Relaxed structures: BaCrS3

Films of BaCrS3 with (10-10) faces were cut to different thicknesses. Each has the bulk's composition, and bare surfaces. Indices refer to the conventional cell of the ordered crystal (P63/mmc). The in-plane lattice was held at the bulk's, and all atoms relaxed.

The (10-10) surface of BaCrS3 (P63/mmc), 5.7 Å film, spin-polarized, relaxed in PBEsol:
10
Lattice="6.582 0 0 0 5.4805 0 0 0 16.8002" pbc="T T F"
S 3.291 1.37 6.549
Ba 0 1.37 6.844
S 1.683 4.11 7.371
S 4.899 4.11 7.371
Cr 3.291 0 8.4
Cr 3.291 2.74 8.4
S 1.683 1.37 9.429
S 4.899 1.37 9.429
Ba 0 4.11 9.957
S 3.291 4.11 10.251

The (10-10) surface of BaCrS3 (P63/mmc), 11.4 Å film, spin-polarized, relaxed in PBEsol:
20
Lattice="6.582 0 0 0 5.4805 0 0 0 22.5005" pbc="T T F"
S 3.291 1.37 6.505
Ba 0 1.37 6.841
S 1.667 4.11 7.375
S 4.915 4.11 7.375
Cr 3.291 2.771 8.352
Cr 3.291 5.45 8.352
S 1.697 1.37 9.363
S 4.885 1.37 9.363
S 3.291 4.11 10.232
Ba 0 4.11 10.291
Ba 3.291 1.37 12.209
S 0 1.37 12.268
S 1.594 4.11 13.138
S 4.988 4.11 13.138
Cr 0 0.03 14.149
Cr 0 2.71 14.149
S 1.624 1.37 15.126
S 4.958 1.37 15.126
Ba 3.291 4.11 15.659
S 0 4.11 15.995

The (10-10) surface of BaCrS3 (P63/mmc), 17.1 Å film, spin-polarized, relaxed in PBEsol:
30
Lattice="6.582 0 0 0 5.4805 0 0 0 28.2008" pbc="T T F"
S 3.291 1.37 6.507
Ba 0 1.37 6.842
S 1.666 4.11 7.378
S 4.916 4.11 7.378
Cr 3.291 2.77 8.354
Cr 3.291 5.451 8.354
S 1.698 1.37 9.361
S 4.884 1.37 9.361
S 3.291 4.11 10.234
Ba 0 4.11 10.306
S 0 1.37 12.228
Ba 3.291 1.37 12.215
S 1.622 4.11 13.155
S 4.96 4.11 13.155
Cr 0 0 14.1
Cr 0 2.74 14.1
S 1.622 1.37 15.046
S 4.96 1.37 15.046
S 0 4.11 15.973
Ba 3.291 4.11 15.986
Ba 0 1.37 17.895
S 3.291 1.37 17.967
S 1.698 4.11 18.84
S 4.884 4.11 18.84
Cr 3.291 0.03 19.846
Cr 3.291 2.71 19.846
S 1.666 1.37 20.823
S 4.916 1.37 20.823
Ba 0 4.11 21.359
S 3.291 4.11 21.693

The (10-10) surface of BaCrS3 (P63/mmc), 22.8 Å film, spin-polarized, relaxed in PBEsol:
40
Lattice="6.582 0 0 0 5.4805 0 0 0 33.9011" pbc="T T F"
S 3.291 1.37 6.511
Ba 0 1.37 6.845
S 1.667 4.11 7.381
S 4.916 4.11 7.381
Cr 3.291 2.772 8.358
Cr 3.291 5.449 8.358
S 1.697 1.37 9.364
S 4.885 1.37 9.364
S 3.291 4.11 10.238
Ba 0 4.11 10.306
S 0 1.37 12.229
Ba 3.291 1.37 12.214
S 1.623 4.11 13.159
S 4.959 4.11 13.159
Cr 0 0.002 14.103
Cr 0 2.739 14.103
S 1.622 1.37 15.041
S 4.96 1.37 15.041
S 0 4.11 15.975
Ba 3.291 4.11 16.003
Ba 0 1.37 17.898
S 3.291 1.37 17.926
S 1.669 4.11 18.86
S 4.913 4.11 18.86
Cr 3.291 2.742 19.799
Cr 3.291 5.479 19.799
S 1.668 1.37 20.742
S 4.914 1.37 20.742
Ba 0 4.11 21.688
S 3.291 4.11 21.672
Ba 3.291 1.37 23.595
S 0 1.37 23.663
S 1.594 4.11 24.537
S 4.988 4.11 24.537
Cr 0 0.031 25.543
Cr 0 2.709 25.543
S 1.624 1.37 26.52
S 4.958 1.37 26.52
Ba 3.291 4.11 27.056
S 0 4.11 27.39
